Relaxed structures: Fm-3m K2O(110) on F-43m ZnTe(110)

1 cell of K2O(110) on 1 of ZnTe(110), with [1-10] along [1-10]; the film is strained by −3.9% and −3.9% in the plane and +3.5% along its normal. The learned potential PET-MAD placed the film on the substrate, for up to three pairs of terminations. DFT then relaxed up to 6 Å on each side of the interface, with the rest of the substrate held and the rest of the film rigid, and the same atoms of each slab alone.

The interface (18 K, 9 O, 9 Te and 9 Zn atoms), relaxed in r2SCAN+rVV10:
45
Lattice="4.303 0 0 0 6.0853 0 0 0 51.84" pbc="T T F"
Te 2.148 4.4 6.67
Zn 4.298 5.62 7.398
Zn 2.15 3.059 8.931
Te 4.3 1.528 9.035
Te 2.152 4.547 11.139
Zn 0.001 6.075 11.182
Te 0 1.521 13.305
Zn 2.151 3.043 13.305
Zn 0 0 15.457
Te 2.151 4.564 15.457
Te 0 1.521 17.608
Zn 2.151 3.043 17.608
Te 2.149 4.614 19.685
Zn 4.3 0.047 19.824
Zn 2.148 2.961 21.677
Te 4.299 1.502 22.052
Te 2.143 4.622 23.751
Zn 4.294 5.816 24.507
K 2.142 1.797 25.292
O 4.294 0.478 26.257
K 2.142 5.138 26.912
K 4.293 2.063 28.441
O 2.141 3.575 28.972
K 4.293 5.065 29.095
K 2.142 1.974 31.118
O 4.293 0.422 31.223
K 2.142 4.976 31.322
K 4.294 1.937 33.545
O 2.143 3.479 33.545
K 4.294 5.021 33.545
O 4.294 0.436 35.861
K 2.142 1.979 35.862
K 2.142 4.979 35.861
K 4.294 1.937 38.177
O 2.143 3.479 38.177
K 4.294 5.021 38.178
O 4.294 0.436 40.493
K 2.142 1.979 40.494
K 2.142 4.979 40.494
K 4.293 1.946 42.78
K 4.292 5.013 42.779
O 2.139 3.48 42.909
O 4.291 0.438 44.906
K 2.142 1.915 45.188
K 2.147 5.049 45.184

The strained slab of Fm-3m K2O(110) alone (18 K and 9 O atoms), relaxed in r2SCAN+rVV10:
27
Lattice="4.303 0 0 0 6.0853 0 0 0 32" pbc="T T F"
K 2.142 1.917 6.683
K 2.146 5.052 6.683
O 4.292 0.441 6.971
O 2.142 3.483 8.953
K 4.295 1.949 9.092
K 4.296 5.018 9.094
O 4.295 0.44 11.422
K 2.144 1.983 11.364
K 2.144 4.981 11.364
K 4.296 1.939 13.675
O 2.145 3.481 13.675
K 4.296 5.024 13.675
O 4.296 0.438 15.991
K 2.145 1.981 15.992
K 2.145 4.982 15.991
K 4.296 1.939 18.307
O 2.145 3.481 18.307
K 4.296 5.024 18.308
O 4.296 0.438 20.623
K 2.145 1.981 20.624
K 2.145 4.982 20.624
K 4.295 1.948 22.91
K 4.295 5.016 22.909
O 2.142 3.482 23.039
O 4.293 0.44 25.036
K 2.145 1.918 25.317
K 2.149 5.051 25.314
